Relaxed surfaces of AcNi2Ga3 (Cmcm)

Miller indices refer to the conventional cell with roughly a = 10.2 Å, b = 7.8 Å, c = 5.1 Å. A slab's termination, or an adsorbate's site, needn't be the most stable one. Unless it was free, the lattice is the bulk crystal's, which may come from another functional.

A (110) slab with O added as an adsorbate (Ac4Ga12Ni8O), relaxed in RPBE with the first 17 atoms held:
25
Lattice="5.2969 0 0 0 6.5488 0 0 0 27.6269" pbc="T T F"
Ga 1.324 4.274 6.802
Ga 3.973 5.322 6.892
Ac 1.324 0.941 7.706
Ni 2.67 4.004 8.81
Ni 5.276 4.004 8.81
Ga 3.973 2.053 9.446
Ga 3.973 6.029 9.514
Ga 1.324 5.367 10.407
Ga 1.324 2.73 10.541
Ni 0 0.794 11.263
Ni 2.648 0.794 11.263
Ac 3.973 4.028 12.13
Ga 1.324 5.888 12.997
Ga 3.973 0.572 13.317
Ac 1.324 2.432 14.183
Ni 0 5.666 15.051
Ni 2.648 5.666 15.051
Ga 3.972 3.751 15.662
Ga 3.972 0.951 15.959
Ga 1.322 4.352 16.824
Ga 1.323 0.512 16.896
Ni 2.698 2.465 17.316
Ni 5.246 2.464 17.318
Ac 3.966 5.503 18.479
O 1.333 5.68 18.452

A (110) slab with O added as an adsorbate (Ac4Ga12Ni8O), relaxed in RPBE with the first 17 atoms held:
25
Lattice="5.2969 0 0 0 6.5488 0 0 0 27.6269" pbc="T T F"
Ga 1.324 4.274 6.802
Ga 3.973 5.322 6.892
Ac 1.324 0.941 7.706
Ni 2.67 4.004 8.81
Ni 5.276 4.004 8.81
Ga 3.973 2.053 9.446
Ga 3.973 6.029 9.514
Ga 1.324 5.367 10.407
Ga 1.324 2.73 10.541
Ni 0 0.794 11.263
Ni 2.648 0.794 11.263
Ac 3.973 4.028 12.13
Ga 1.324 5.888 12.997
Ga 3.973 0.572 13.317
Ac 1.324 2.432 14.183
Ni 0 5.666 15.051
Ni 2.648 5.666 15.051
Ga 3.973 3.712 15.586
Ga 3.973 0.999 15.976
Ga 1.324 4.433 16.8
Ga 1.324 0.496 17.003
Ni 2.689 2.52 17.472
Ni 5.257 2.52 17.472
Ac 3.973 5.313 18.549
O 3.973 3.095 18.836

A (110) slab with O added as an adsorbate (Ac4Ga12Ni8O), relaxed in RPBE with the first 17 atoms held:
25
Lattice="5.2969 0 0 0 6.5488 0 0 0 27.6269" pbc="T T F"
Ac 3.973 5.245 6.731
Ni 2.652 2.505 7.83
Ni 5.294 2.505 7.83
Ga 1.324 0.45 8.01
Ga 1.324 4.444 8.298
Ga 3.973 0.93 9.094
Ga 3.973 3.698 9.555
Ni 0 5.666 10.076
Ni 2.648 5.666 10.076
Ac 1.324 2.432 10.944
Ga 3.973 0.572 11.81
Ga 1.324 5.888 12.13
Ac 3.973 4.028 12.997
Ni 0 0.794 13.864
Ni 2.648 0.794 13.864
Ga 1.324 2.73 14.585
Ga 1.324 5.367 14.72
Ga 3.973 6.056 15.628
Ga 3.973 2.048 15.724
Ni 2.659 4.008 16.27
Ni 5.286 4.008 16.27
Ac 1.324 0.834 17.715
Ga 3.973 5.065 18.165
Ga 1.324 4.058 18.378
O 1.324 2.435 19.232
